Relaxed structures: In0.1875Al0.375Ga0.4375N/GaN on GaN(0001)

Each layer is strained to the substrate's lattice, and an alloy is one quasirandom cell.

A superlattice of the two layers (Al9Ga34In5N48), relaxed in r2SCAN:
96
Lattice="6.364 0 0 -3.182 5.5114 0 0 0 31.2785" pbc="T T T"
N 0.093 1.906 0.642
N 3.085 1.916 0.588
N 1.597 4.49 0.606
N -1.602 4.597 0.665
Ga 1.61 0.931 1.298
In 4.751 0.926 1.329
Ga 0.003 3.703 1.316
Ga 3.171 3.676 1.336
N 1.723 0.865 3.248
N 3.175 3.674 3.336
N -0.002 3.831 3.287
N 4.638 0.866 3.432
Al -1.602 4.622 3.901
Al 1.592 4.604 3.943
In 0.023 1.844 3.992
Al 3.161 1.839 3.977
N 1.673 4.641 5.818
N -1.698 4.703 5.802
N 3.123 1.819 5.904
N 0.019 1.719 6.097
Ga 3.176 3.688 6.534
Al 1.59 0.9 6.589
Ga 4.742 0.897 6.601
In -0.028 3.726 6.616
N 1.642 0.903 8.492
N 3.156 3.651 8.515
N 4.732 0.876 8.593
N 0.029 3.694 8.717
Al 3.167 1.839 9.135
Ga 0.027 1.808 9.177
Ga -1.613 4.588 9.218
Al 1.617 4.568 9.192
N 3.093 1.899 11.013
N 0.106 1.869 11.129
N 1.631 4.478 11.055
N -1.6 4.583 11.167
Ga 1.629 0.915 11.784
In 4.751 0.906 11.802
Ga 0.029 3.685 11.757
Ga 3.18 3.652 11.816
N 1.741 0.846 13.734
N 0.021 3.818 13.719
N 3.19 3.662 13.818
N 4.658 0.842 13.908
In 0.038 1.849 14.447
Al 3.182 1.827 14.44
Al -1.566 4.592 14.371
Al 1.591 4.577 14.427
N 3.171 1.831 16.335
N -1.584 4.586 16.294
N 1.589 4.57 16.328
N 0.004 1.829 16.553
Ga 1.611 0.892 17.042
Ga 4.749 0.893 17.022
Ga -0.004 3.691 17.041
Ga 3.189 3.67 16.987
N 1.603 0.903 18.986
N 4.76 0.905 18.973
N -0.002 3.684 18.985
N 3.186 3.671 18.951
Ga -0.002 1.831 19.587
Ga 3.184 1.836 19.613
Ga -1.594 4.585 19.624
Ga 1.596 4.586 19.615
N -0.001 1.835 21.546
N 3.182 1.839 21.562
N -1.594 4.589 21.57
N 1.594 4.59 21.563
Ga 1.589 0.92 22.194
Ga 4.775 0.919 22.194
Ga 0.001 3.67 22.194
Ga 3.181 3.672 22.207
N 1.59 0.924 24.146
N 4.773 0.922 24.145
N 0.002 3.675 24.145
N 3.18 3.676 24.155
Ga -0.001 1.84 24.787
Ga 3.183 1.838 24.788
Ga -1.589 4.597 24.778
Ga 1.589 4.598 24.786
N -0.002 1.843 26.738
N 3.184 1.84 26.74
N -1.589 4.6 26.725
N 1.589 4.602 26.738
Ga 1.589 0.921 27.371
Ga 4.775 0.925 27.389
Ga -0.004 3.682 27.371
Ga 3.186 3.684 27.361
N 1.587 0.92 29.32
N -0.008 3.686 29.32
N 3.189 3.691 29.303
N 4.777 0.928 29.351
Ga 3.167 1.862 29.942
Ga 0.015 1.858 29.971
Ga -1.596 4.599 29.976
Ga 1.595 4.582 29.953
